Relaxed point defects in Ag2TeO2F4 (Pbcn)

Each is one defect in a periodic cell, named by the atoms that it adds and removes. Nearby atoms may have rearranged, and its site needn't be the most stable one. Unless it was free, the lattice is the bulk crystal's, which may come from another functional.

Ag in place of one F atom (Ag33F63O32Te16, charge +2), loosely relaxed in r2SCAN+rVV10:
144
Lattice="-9.4335 0 6.3367 9.4335 0 6.3367 0 17.0541 0" pbc="T T T"
F -1.179 7.828 0.866
F -1.264 5.233 0.95
Ag 0.02 1.288 1.598
Ag 2.384 2.975 1.639
Te 0.038 6.464 1.586
Ag -2.354 9.821 1.58
Ag -0.229 11.886 1.582
F 0.959 4.859 2.194
F -3.386 13.598 2.347
F -3.534 7.677 2.398
F 1.321 13.522 2.395
F 1.283 16.316 2.4
F -3.439 16.356 2.466
Ag 1.866 8.175 2.788
O 3.35 6.548 2.953
O -1.228 14.904 2.985
O 3.467 14.901 3.023
O 0.857 10.127 3.084
O -3.597 10.608 3.239
O -3.485 2.105 3.283
O -0.691 6.62 3.297
O 1.229 2.122 3.371
F -1.341 3.458 3.827
F 3.57 11.876 3.813
F -1.284 0.701 3.939
F 3.38 3.484 3.936
F -1.01 11.837 3.862
F -5.697 12.003 3.949
F 3.431 0.706 3.968
F -5.787 9.258 3.988
F -1.272 9.131 4.117
F 3.658 9.148 4.109
Te -2.382 2.063 4.736
Ag 4.669 5.281 4.727
Ag -4.694 5.368 4.746
Te -0.008 10.427 4.718
Te -4.628 10.593 4.74
Ag -7.035 13.926 4.726
Ag -2.296 13.938 4.703
Ag 0.029 15.741 4.724
Ag 4.712 15.762 4.719
Te -7.065 2.055 4.789
Te 2.353 2.062 4.806
Ag -2.335 7.046 4.792
Te 4.722 10.63 4.763
Ag 2.405 13.936 4.751
Ag -4.705 15.709 4.754
Ag -0.159 5.115 4.887
Ag 7.12 7.327 4.909
Ag 2.506 6.936 5.22
F 1.213 11.803 5.202
F 1.124 9.101 5.516
F -3.568 9.214 5.549
F -3.479 11.955 5.509
F 5.749 12.112 5.458
F -8.148 0.691 5.608
F -3.45 0.716 5.585
F 1.283 0.704 5.646
F 6.003 0.737 5.599
F -3.448 3.47 5.55
F 6.038 3.486 5.573
F -8.294 11.991 5.599
F -8.124 3.433 5.689
F 1.297 3.447 5.678
F 5.853 9.355 5.671
O 8.223 2.198 6.143
O -5.958 2.111 6.24
O -1.26 2.206 6.169
O 3.489 2.159 6.23
O 3.635 10.746 6.224
O -8.549 6.403 6.26
O 5.573 6.494 6.335
O 8.413 10.632 6.252
O -5.627 10.697 6.256
O -0.938 10.652 6.267
O 0.715 6.431 6.425
O -8.159 14.909 6.449
O -3.412 14.923 6.425
O 1.271 14.88 6.437
O -3.704 6.407 6.48
O 5.959 15.039 6.453
F 8.15 13.739 6.945
F -5.891 7.892 7.034
F -1.249 16.395 7.039
F 3.436 16.357 7.036
F -5.952 5.152 7.057
F 3.444 5.179 7.101
F -5.988 13.569 7.072
F -1.25 13.618 7.055
F 3.45 13.61 7.109
F -5.971 16.317 7.085
F 8.144 16.448 7.123
F 3.569 7.921 7.279
F -1.298 5.093 7.388
F -1.291 7.829 7.391
Ag -7.184 10.626 7.723
Ag -4.743 1.231 7.938
Ag 4.687 1.235 7.935
Ag -0.024 1.336 7.93
Ag 7.074 2.941 7.885
Ag -2.47 2.998 7.893
Te -4.859 6.505 7.882
Te 4.664 6.454 7.925
Ag -2.317 9.939 7.945
Ag 4.765 11.684 7.911
Ag -4.507 11.772 7.897
Ag 0.076 11.769 7.898
Te -7.063 14.957 7.903
Te -2.311 15.022 7.876
Te 2.365 15.006 7.896
Te 7.071 15.047 7.894
Ag 2.38 3.042 7.979
Ag 2.38 9.961 7.95
Te -0.121 6.465 8.052
F 5.719 4.977 8.564
F 1.046 5.075 8.704
F 1.092 7.806 8.691
F -3.423 16.366 8.697
F 1.266 16.39 8.665
F -3.931 5.08 8.786
F -3.763 7.771 8.785
F -3.369 13.644 8.751
F 1.304 13.632 8.769
O -1.212 14.99 9.33
O 3.662 6.384 9.446
O 3.445 15.009 9.364
O -3.515 2.122 9.65
O -3.65 10.565 9.625
O 1.094 10.695 9.618
O 1.242 2.156 9.695
O -0.988 6.428 9.67
F -1.323 3.439 10.139
F -1.296 0.706 10.249
F 3.446 0.707 10.293
F 3.42 3.461 10.307
F -1.073 9.278 10.28
F -1.053 12.033 10.321
Ag 2.3 7.23 11.039
Ag -2.356 14.08 11.046
Te -2.365 2.072 11.068
Ag 0.012 5.078 11.114
Te 0.027 10.629 11.093
Ag 0.062 15.753 11.054
F 1.154 9.277 11.894

Ag in place of one F atom (Ag33F63O32Te16, charge +1, atomic moments summing to 0.9 μB), loosely relaxed in r2SCAN+rVV10:
144
Lattice="-9.4335 0 6.3367 9.4335 0 6.3367 0 17.0541 0" pbc="T T T"
F -1.219 5.274 0.914
Ag 0.024 1.346 1.579
Ag -2.31 3.118 1.56
Te 0.071 6.57 1.559
Ag -2.364 9.788 1.606
Ag -0.333 11.861 1.64
F 0.965 4.908 2.196
F -3.387 13.593 2.318
F 1.306 13.52 2.39
F 1.275 16.314 2.385
F -3.459 16.355 2.456
Ag 1.859 8.24 2.725
O 3.472 6.547 2.996
O -1.244 14.908 2.988
O 3.453 14.901 3.025
O -0.843 6.613 3.216
O 0.902 10.274 3.159
O -3.437 2.102 3.257
O 1.278 2.079 3.319
O -3.588 10.663 3.264
F 3.575 11.897 3.84
F -1.261 0.68 3.926
F -1.292 3.43 3.885
F 3.401 3.471 3.948
F -1.01 11.92 3.936
F 3.462 0.69 3.976
F -5.772 9.262 3.984
F -5.724 12.002 3.97
F -1.242 9.182 4.108
F 3.67 9.179 4.055
Te -2.362 2.042 4.727
Te 7.055 2.043 4.739
Ag 0.037 5.246 4.713
Ag -4.717 5.316 4.745
Ag 4.719 5.32 4.709
Ag -2.314 13.946 4.706
Ag 2.394 13.92 4.748
Ag -4.707 15.695 4.749
Ag 0.028 15.731 4.719
Ag 4.701 15.743 4.723
Te -7.067 2.003 4.768
Te 2.356 2.048 4.785
Ag -2.348 7.016 4.762
Te -0.009 10.48 4.765
Te -4.636 10.603 4.754
Te 4.719 10.631 4.779
Ag 7.127 7.293 4.89
Ag 2.48 6.909 5.112
F 1.187 11.853 5.347
F -3.45 0.687 5.549
F 1.107 9.131 5.548
F -3.556 9.234 5.547
F -3.52 11.984 5.541
F 5.727 12.106 5.526
F -8.162 0.644 5.586
F 1.272 0.686 5.611
F 5.977 0.73 5.62
F -8.139 3.382 5.629
F -3.443 3.436 5.552
F 1.269 3.433 5.614
F 6.035 3.483 5.552
F -8.302 9.309 5.625
F 5.833 9.331 5.661
F -8.322 12.009 5.656
O -5.981 2.059 6.232
O -1.278 2.131 6.192
O 3.449 2.138 6.24
O 8.203 2.184 6.15
O -8.597 6.377 6.151
O 3.613 10.712 6.226
O 8.353 10.667 6.244
O -5.642 10.672 6.268
O -0.985 10.663 6.293
O -3.699 6.43 6.445
O 5.613 6.489 6.37
O -8.163 14.902 6.446
O -3.417 14.915 6.429
O 1.287 14.902 6.431
O 5.969 15.051 6.439
O 0.854 6.392 6.493
F 8.163 13.759 6.947
F -1.242 16.369 7.045
F -5.907 5.149 7.09
F 3.501 5.135 7.099
F -5.884 7.886 7.07
F 8.204 7.861 7.109
F -5.999 13.552 7.081
F -1.255 13.606 7.076
F 3.46 13.607 7.091
F -5.971 16.299 7.081
F 3.45 16.36 7.074
F 8.142 16.462 7.138
F 3.537 7.887 7.221
F -1.226 5.06 7.317
F -1.229 7.805 7.32
Ag -7.214 10.726 7.739
Ag -4.766 1.251 7.939
Ag -0.002 1.326 7.911
Ag 4.696 1.314 7.936
Ag -2.472 3.018 7.888
Ag -7.039 3.1 7.938
Te -4.798 6.517 7.889
Te 4.66 6.467 7.929
Ag 4.717 11.632 7.93
Ag -4.503 11.735 7.908
Ag 0.061 11.705 7.938
Te -7.072 14.951 7.902
Te -2.319 15.013 7.881
Te 2.373 14.993 7.896
Te 7.064 15.057 7.89
Ag 2.343 3.134 7.959
Te -0.089 6.438 8.047
Ag -2.327 9.866 7.967
Ag 2.34 9.888 7.964
F 5.744 5.028 8.627
F -3.698 7.827 8.744
F 5.828 7.758 8.737
F 1.303 13.609 8.738
F -3.43 16.366 8.687
F 1.267 16.355 8.688
F -3.814 5.1 8.762
F 1.041 5.051 8.795
F 1.071 7.805 8.762
F -3.395 13.644 8.753
O -1.236 14.98 9.345
O 3.639 6.39 9.436
O 3.45 14.958 9.367
O -3.512 2.087 9.646
O -1.045 6.402 9.611
O 1.266 2.075 9.654
O -3.615 10.623 9.664
O 1.122 10.711 9.675
F -1.312 3.382 10.122
F -1.314 0.66 10.279
F 3.463 0.658 10.281
F 3.428 3.406 10.288
F -1.06 9.286 10.288
F -1.035 12.053 10.315
Ag 2.308 7.196 11.059
Te 0.019 10.642 11.125
Ag 2.372 13.925 11.06
Ag -2.379 14.026 11.05
Ag 0.032 15.721 11.064
Ag -0.141 5.046 11.173

Ag in place of one O atom (Ag33F64O31Te16, charge +1), loosely relaxed in r2SCAN+rVV10:
144
Lattice="-9.4335 0 6.3367 9.4335 0 6.3367 0 17.0541 0" pbc="T T T"
F -1.102 5.031 1.022
Ag 0.009 1.302 1.526
Ag 2.364 3.198 1.609
Te 0.035 6.466 1.55
Ag -2.305 9.908 1.602
Ag -0.012 11.731 1.648
F 1.166 7.97 2.023
F -3.417 13.545 2.367
F 1.306 13.596 2.43
F -3.453 16.283 2.445
F 1.262 16.366 2.389
F -3.369 5.158 2.5
F 1.135 5.162 2.468
O 3.527 6.416 2.971
O -1.24 14.865 2.997
O 3.441 14.973 3.044
O -0.819 6.712 3.161
O -3.558 2.083 3.334
O 1.239 2.142 3.253
O 1.084 10.516 3.335
O -3.633 10.628 3.264
F 3.723 9.345 3.761
F -1.356 0.616 3.89
F 3.48 0.792 3.91
F -1.342 3.326 3.87
F -5.745 12.036 3.929
F 3.347 3.558 3.991
F -5.798 9.261 3.992
F -1.186 9.333 3.988
F 3.731 12.041 4.027
F -0.972 12.064 3.981
Ag 2.097 7.649 4.233
Te 2.324 2.086 4.713
Ag -0.403 5.308 4.719
Ag 7.05 13.929 4.74
Ag -2.354 14.044 4.74
Ag 0.015 15.734 4.714
Ag 4.743 15.753 4.708
Te -2.418 1.961 4.76
Te -7.116 2.072 4.807
Ag -4.61 5.267 4.81
Ag 4.573 6.008 4.76
Ag -7.075 7.166 4.756
Ag -2.408 7.328 4.797
Te -4.686 10.64 4.751
Te 0.004 10.617 4.799
Te 4.801 10.605 4.757
Ag 2.369 13.967 4.753
Ag -4.794 15.682 4.772
F 5.922 3.504 5.443
F 1.27 0.691 5.505
F 5.911 0.769 5.515
F 5.867 9.153 5.465
F -3.577 12.01 5.532
F -3.527 0.617 5.569
F -8.211 0.717 5.632
F -3.445 3.376 5.619
F 1.175 3.457 5.556
F 0.999 9.108 5.618
F -8.26 9.214 5.577
F -3.616 9.28 5.603
F 1.195 11.902 5.606
F -8.19 3.44 5.654
F 5.854 11.928 5.698
F -8.297 11.965 5.689
Ag 2.054 5.596 6.064
O -1.309 2.012 6.197
O 3.384 2.172 6.205
O 8.089 2.201 6.187
O 3.688 10.478 6.196
O -5.753 10.735 6.225
O -6.013 2.127 6.255
O 8.442 10.572 6.288
O -1.06 10.707 6.269
O -8.407 6.275 6.373
O 5.964 14.958 6.45
O -3.525 6.345 6.528
O 5.773 6.32 6.455
O -8.179 14.932 6.465
O -3.487 14.852 6.466
O 1.22 14.883 6.451
F -0.872 4.968 6.912
F -5.75 7.794 7.046
F 8.139 13.59 7.025
F -1.291 16.268 7.032
F -5.754 5.074 7.084
F 8.267 7.711 7.056
F -1.189 7.959 7.107
F -1.332 13.521 7.149
F 3.381 13.547 7.115
F -6.014 13.595 7.108
F -5.988 16.349 7.081
F 3.405 16.303 7.05
F 8.136 16.36 7.109
F 3.496 7.533 7.177
F 3.821 4.831 7.421
Ag 4.713 1.125 7.885
Ag -4.722 1.33 7.905
Ag 6.956 2.853 7.913
Ag -2.276 3.325 7.896
Te -4.695 6.458 7.915
Te 0.062 6.58 7.913
Ag -7.076 10.052 7.855
Ag 4.658 11.63 7.923
Ag -4.641 11.672 7.922
Te -2.382 14.947 7.916
Te -7.076 14.995 7.915
Te 2.308 14.958 7.912
Te 7.07 14.955 7.898
Ag -0.255 1.206 8.038
Ag 2.253 2.545 7.958
Te 4.835 6.387 8.028
Ag -2.348 9.847 7.981
Ag 2.438 9.8 7.988
Ag 0.046 11.569 7.978
F 5.897 7.864 8.63
F 1.224 5.147 8.734
F -3.46 16.351 8.681
F 1.229 16.353 8.7
F -3.681 7.82 8.802
F -3.471 13.611 8.801
F 1.235 13.593 8.766
F -3.71 5.107 8.872
F 1.126 7.928 8.932
O -1.092 6.351 9.292
O 3.402 14.942 9.369
O -1.297 14.965 9.38
O -3.379 2.116 9.494
O 3.85 6.444 9.555
O 1.165 2.128 9.72
O 1.169 10.718 9.693
O -3.515 10.771 9.663
F -1.295 3.481 10.231
F -1.283 0.716 10.332
F 3.372 0.696 10.313
F 3.364 3.451 10.294
F -1.019 9.262 10.294
F -1.005 12.013 10.386
Te -2.414 2.122 11.04
Ag 0 5.313 11.012
Ag -2.194 7.203 11.095
Te 0.074 10.602 11.146
Ag 2.316 13.914 11.086
Ag -0.015 15.734 11.09

Ag in place of one O atom (Ag33F64O31Te16, charge -1), loosely relaxed in r2SCAN+rVV10:
144
Lattice="-9.4335 0 6.3367 9.4335 0 6.3367 0 17.0541 0" pbc="T T T"
F -1.104 5.122 0.859
Te 0.02 6.554 1.511
Ag -0.075 1.368 1.574
Ag 2.392 3.229 1.608
Ag -2.309 9.967 1.575
Ag 0.022 11.666 1.604
F 1.159 8.013 2.112
F 1.12 5.176 2.343
F -3.447 13.579 2.384
F 1.29 13.578 2.421
F -3.465 16.322 2.391
F 1.259 16.32 2.389
F -3.239 5.383 2.619
O 3.63 6.479 3.034
O -1.275 14.905 3.016
O 3.45 14.916 3.028
O -0.874 6.686 3.107
O 1.292 2.012 3.199
O -3.497 2.086 3.284
O 1.104 10.633 3.31
O -3.588 10.74 3.293
F -1.302 0.656 3.906
F 3.5 0.656 3.945
F 3.382 3.429 3.949
F -5.773 9.333 3.946
F 3.634 9.269 3.874
F -1.155 9.358 3.929
F -5.732 12.089 3.941
F -1.335 3.411 3.952
F 3.657 11.997 4.012
F -0.983 12.098 3.961
Ag 2.069 7.337 4.386
Te 2.314 1.972 4.716
Te 7.031 2.055 4.734
Ag -0.041 5.359 4.694
Ag -2.361 14.005 4.745
Ag 2.353 13.953 4.738
Ag -4.751 15.694 4.747
Ag -0.012 15.713 4.719
Ag 4.732 15.699 4.717
Te -7.148 1.984 4.814
Te -2.411 1.994 4.753
Ag -4.754 5.22 4.813
Ag 4.589 5.417 4.758
Ag -6.994 7.241 4.789
Ag -2.309 7.253 4.808
Te 0.009 10.641 4.767
Te 4.729 10.571 4.776
Te -4.669 10.683 4.759
Ag 7.05 13.88 4.753
F -3.513 0.609 5.53
F 1.25 0.579 5.529
F 5.867 0.714 5.51
F 1.1 3.306 5.514
F 5.92 3.467 5.47
F 5.829 9.177 5.523
F -8.216 3.379 5.647
F -3.497 3.356 5.619
F 1.015 9.169 5.56
F -8.3 9.294 5.604
F -3.598 9.309 5.571
F 1.163 11.947 5.618
F -8.346 12.035 5.618
F -3.585 12.049 5.601
F -8.248 0.637 5.66
F 5.781 11.941 5.669
O -1.346 2.006 6.231
O 3.347 2.126 6.237
Ag 2.221 5.374 6.233
O 3.635 10.52 6.239
O -5.77 10.749 6.21
O -1.081 10.722 6.225
O 8.368 10.694 6.218
O -6.043 2.042 6.261
O 8.011 2.11 6.276
O -8.4 6.419 6.331
O -3.618 6.434 6.426
O 5.778 6.369 6.44
O 1.239 14.883 6.443
O 5.971 14.928 6.438
O -8.187 14.9 6.462
O -3.473 14.878 6.472
F -0.974 5.103 6.916
F 8.272 7.843 7.023
F -5.799 5.114 7.084
F 3.475 7.537 7.147
F -5.785 7.915 7.067
F -1.212 7.989 7.134
F -1.316 13.53 7.135
F -6.018 13.571 7.087
F 3.413 13.557 7.081
F 8.13 13.575 7.072
F -5.988 16.315 7.081
F -1.27 16.274 7.073
F 3.425 16.31 7.072
F 8.148 16.33 7.09
F 4.057 4.733 7.605
Ag -4.713 1.347 7.916
Ag 4.732 1.282 7.864
Ag 6.91 3.237 7.913
Ag -2.233 3.337 7.91
Te -4.696 6.528 7.902
Te 0.04 6.608 7.927
Ag -7.016 9.983 7.896
Ag 0.06 11.542 7.934
Ag 4.645 11.608 7.936
Ag -4.688 11.659 7.949
Te -2.372 14.942 7.925
Te -7.081 14.968 7.909
Te 2.334 14.951 7.899
Te 7.058 14.964 7.9
Ag -0.169 1.25 7.997
Ag 2.234 2.853 7.979
Te 4.887 6.484 8.034
Ag 2.405 9.712 7.978
Ag -2.367 9.896 7.956
F 5.86 8.045 8.606
F 1.184 5.039 8.701
F 1.267 13.569 8.74
F -3.454 16.329 8.714
F 1.238 16.316 8.704
F -3.646 5.115 8.771
F -3.59 7.885 8.752
F -3.459 13.584 8.786
F 1.121 7.946 9.048
O -1.089 6.351 9.333
O -1.291 14.924 9.391
O 3.43 14.917 9.356
O -3.354 2.098 9.512
O 3.869 6.533 9.55
O 1.155 2.019 9.712
O -3.599 10.712 9.667
O 1.161 10.724 9.671
F 3.362 0.622 10.311
F -1.262 3.428 10.307
F 3.336 3.368 10.287
F -1.046 9.274 10.295
F -1.038 12.014 10.266
F -1.284 0.648 10.351
Ag 0.078 5.324 10.996
Ag -2.327 7.122 11.062
Te 0.039 10.635 11.107
Ag 2.33 13.966 11.073
Ag -0.024 15.701 11.093

Te in place of one F atom (Ag32F63O32Te17, charge +1), loosely relaxed in r2SCAN+rVV10:
144
Lattice="-9.4335 0 6.3367 9.4335 0 6.3367 0 17.0541 0" pbc="T T T"
F -1.149 7.79 0.826
F -1.21 5.124 0.887
Ag -0.036 1.284 1.549
Ag 2.27 3.081 1.533
Ag -2.397 3.059 1.61
Ag -2.086 9.937 1.647
Ag 0.519 11.631 1.646
Te -2.267 14.975 1.56
Te -0.03 6.436 1.691
F -3.319 16.386 2.338
F 1.301 16.339 2.355
F 0.894 4.892 2.469
F 1.345 13.584 2.522
F -3.367 13.67 2.477
O 3.349 6.535 2.562
Te 1.992 8.168 2.929
O -1.136 14.959 2.995
O -1.176 6.44 3.149
O 3.483 14.987 3.079
O -3.489 10.625 3.184
O 1.274 2.022 3.264
O -3.517 2.182 3.343
O 0.991 10.113 3.469
F 3.539 11.658 3.751
F -0.956 11.824 3.791
F -1.291 0.711 3.855
F 3.365 3.493 3.852
F -5.742 9.396 3.91
F 3.463 0.731 4.037
F -1.346 3.473 3.954
F 4.195 8.923 4.261
F -1.187 9.071 4.276
Ag -4.442 5.01 4.474
Ag 4.301 5.473 4.627
Ag -2.719 7.269 4.565
Te -4.602 10.753 4.606
Ag -2.275 14.218 4.722
Ag -4.711 15.796 4.722
Ag 0.164 15.779 4.701
Te -2.359 2.029 4.751
Te 2.314 2.108 4.755
Te 6.996 2.105 4.784
Te 4.869 10.65 4.757
Ag 2.543 13.809 4.777
Ag -6.943 13.963 4.764
Ag 4.748 15.794 4.801
Ag -0.276 5.478 4.904
Te -0.116 10.527 4.923
Ag 7.011 7.351 4.962
F -3.535 12.183 5.322
Ag 2.091 7.235 5.373
F 5.683 12.295 5.367
F -3.423 0.637 5.538
F -8.196 3.43 5.55
F 1.198 3.513 5.462
F 5.996 3.583 5.523
F 1.065 11.93 5.468
F -8.21 0.662 5.57
F 1.261 0.739 5.619
F -3.652 9.389 5.582
F 5.898 0.814 5.704
F -3.448 3.321 5.717
F 6.189 9.663 5.754
F 0.923 9.35 6.048
O -5.692 11.039 6.047
O -6.032 2.082 6.165
O -1.236 2.056 6.187
O 8.134 2.208 6.209
O 3.358 2.282 6.245
O 5.282 6.716 6.182
O 3.752 10.712 6.194
O -3.462 6.121 6.337
O -1.271 10.847 6.282
F -5.702 7.554 6.423
O 8.836 10.477 6.433
O 1.352 14.903 6.427
O -8.432 6.32 6.497
O -8.116 14.81 6.485
O 6.037 14.907 6.465
O -3.492 14.954 6.465
O 0.876 6.034 6.718
F -5.778 4.905 6.856
F -1.278 13.682 6.948
F 8.263 16.288 7.006
F 8.154 13.504 7.129
F 3.515 13.604 7.079
F -5.965 16.303 7.066
F -1.292 16.373 7.063
F 3.48 16.379 7.095
F 3.403 5.236 7.198
F -1.201 7.657 7.151
F -5.952 13.537 7.2
Ag -6.733 9.705 7.326
F 3.313 7.97 7.389
F -1.25 4.849 7.47
Te -4.751 6.348 7.585
Ag -4.499 11.587 7.844
Ag 5.009 11.775 7.782
Ag 0.014 1.216 7.906
Ag 4.626 1.378 7.945
Ag -2.433 2.734 7.94
Ag 2.099 3.246 7.885
Te 4.591 6.597 7.875
Te -7.024 14.954 7.943
Te -2.359 15.003 7.89
Te 2.421 14.978 7.903
Ag -4.878 1.245 7.974
Ag -2.225 9.715 8.023
Ag 2.496 10.227 7.996
Ag -0.256 11.905 8.04
Te -0.222 6.327 8.145
F 5.794 5.176 8.35
F -3.863 7.832 8.396
F 5.82 7.927 8.5
F -3.367 13.576 8.726
F 1.385 13.574 8.741
F 1.291 16.302 8.738
F -3.936 5.105 8.784
F 0.911 7.721 8.802
F -3.413 16.339 8.776
F 0.908 5.072 9.116
O -1.181 14.89 9.285
O 3.52 14.952 9.356
O 3.851 6.488 9.541
O 0.915 10.668 9.459
O 1.177 2.053 9.616
O -1.342 6.451 9.568
O -3.501 10.684 9.611
O -3.572 2.092 9.687
F 3.76 12.059 10.005
F 3.398 0.693 10.216
F -1.341 3.39 10.179
F 3.33 3.418 10.177
F -1.404 0.667 10.37
F -1.102 9.245 10.41
F -1.085 11.972 10.579
Ag 2.123 6.858 10.931
Ag 0.106 15.727 11.043
Te 2.291 2.034 11.055
Te 0.119 10.564 11.096
Ag -2.261 14.147 11.06
Ag -0.336 5.283 11.303
F 1.331 9.142 11.594
F 1.298 11.935 11.769

Te in place of one F atom (Ag32F63O32Te17, charge +3), loosely relaxed in r2SCAN+rVV10:
144
Lattice="-9.4335 0 6.3367 9.4335 0 6.3367 0 17.0541 0" pbc="T T T"
F -1.279 13.588 0.905
F -0.825 4.838 0.983
Te -0.109 6.607 1.404
Ag 0.122 1.204 1.589
Ag -2.244 2.944 1.618
Ag 2.38 9.927 1.605
Ag -2.241 9.961 1.665
Ag 0.091 11.701 1.656
Te -2.324 15.017 1.678
Te 2.399 14.965 1.654
F 0.503 8.382 1.841
F -3.399 16.431 2.444
F 1.305 13.613 2.512
F 1.344 16.364 2.47
F -3.385 13.658 2.577
O 3.478 6.409 2.656
O -1.243 6.601 2.934
O 3.498 14.899 3.111
O -1.239 15.043 3.144
Te 1.862 5.398 3.186
O 1.468 2.275 3.304
O -3.644 10.583 3.298
O -3.351 2.536 3.44
O 1.115 10.634 3.384
F -1.147 0.969 3.777
F -5.788 11.978 3.926
F 3.536 0.706 3.989
F -5.806 9.239 3.982
F -1.098 9.258 4.045
F 3.577 11.938 4.03
F -1.036 12.028 3.983
F 3.701 3.403 4.061
Ag -4.084 4.814 4.093
Ag -2.986 7.5 4.101
F 3.618 9.162 4.116
F -1.137 3.708 4.165
Ag 5.327 5.181 4.445
Te 7.139 1.927 4.818
Te -7.005 2.005 4.764
Te 2.501 2.074 4.832
Te -2.159 2.215 4.825
Ag -0.297 6.43 4.759
Te -4.723 10.618 4.776
Te 0.006 10.633 4.83
Te 4.716 10.599 4.811
Ag -7.032 13.942 4.811
Ag -2.311 13.98 4.843
Ag 2.318 13.964 4.813
Ag -4.652 15.737 4.793
Ag -0.009 15.797 4.847
Ag 7.104 14.038 4.857
Ag 4.673 15.699 4.884
Ag 2.428 7.289 5.106
F -3.238 0.734 5.416
F 1.309 0.73 5.484
F 5.795 12.04 5.503
F -7.963 0.579 5.62
F 1.446 3.5 5.574
F -3.622 9.266 5.623
F 5.963 9.368 5.609
F -3.643 12.018 5.554
F 6.03 0.621 5.668
F -8.085 3.279 5.731
F 6.092 3.329 5.672
F 1.053 9.244 5.685
F -8.3 11.992 5.657
F 1.103 11.982 5.682
O 4.726 6.838 5.825
F -3.256 3.414 5.881
O -3.799 6.341 5.927
O -5.781 2.078 6.139
O 8.266 2.026 6.249
O -8.521 6.518 6.21
O -1.047 2.042 6.253
O 8.501 10.548 6.343
O -5.783 10.686 6.259
O -1.112 10.7 6.276
O 3.478 2.054 6.361
O 3.767 10.61 6.375
O -8.14 14.895 6.539
O 1.32 15.024 6.527
O 0.75 6.373 6.555
O 5.99 14.888 6.572
O -3.428 14.967 6.571
F -6.05 5.057 6.712
F 7.887 7.399 6.796
F -5.978 7.775 6.772
F -5.982 13.575 7.148
F -1.249 13.592 7.101
F 3.471 13.61 7.081
F -5.944 16.317 7.148
F 8.199 16.318 7.115
F -1.346 5.011 7.238
F 3.323 5.135 7.243
F -1.247 16.328 7.236
F 3.501 16.365 7.241
F -1.394 7.727 7.321
Te -4.854 6.366 7.391
F 3.039 7.856 7.502
Te 4.481 6.595 7.643
Ag -4.402 1.047 7.793
F 5.923 5.358 7.761
Ag 0.177 1.113 7.926
Ag -6.794 2.573 7.928
Ag -2.42 9.88 7.932
Ag 4.874 11.807 7.939
Ag 4.806 1.355 8.042
Ag -2.171 2.787 8.032
Ag 2.217 3.072 7.959
F 5.652 8.056 8.049
Ag 2.348 10.124 8.012
Ag -4.727 11.703 7.959
Ag -0.115 11.652 8.008
Te -2.313 14.924 8.016
Te 2.418 14.961 7.988
Te -0.29 6.364 8.077
F -3.924 4.966 8.326
F -3.87 7.661 8.384
F 1.36 13.538 8.736
F 0.91 5.025 8.792
F -3.362 13.508 8.81
F 0.806 7.706 8.885
F -3.385 16.241 8.935
F 1.326 16.263 8.904
O 4.142 6.44 9.448
O 3.52 14.847 9.443
O -1.186 14.806 9.452
O -1.295 6.212 9.607
O -3.745 10.552 9.599
O 1.084 10.8 9.648
O -3.404 2.031 9.703
O 1.249 2.023 9.715
F 3.574 0.735 10.204
F -1.243 0.552 10.343
F -1.236 3.321 10.289
F 3.341 3.48 10.25
F -1.066 9.336 10.268
F -1.082 12.012 10.455
Ag 2.362 7.076 10.82
Ag -2.609 7.508 10.82
Ag 0.073 15.659 11.148
Ag -0.006 5.095 11.162
Te 0.058 10.62 11.152
F 1.194 9.227 11.782
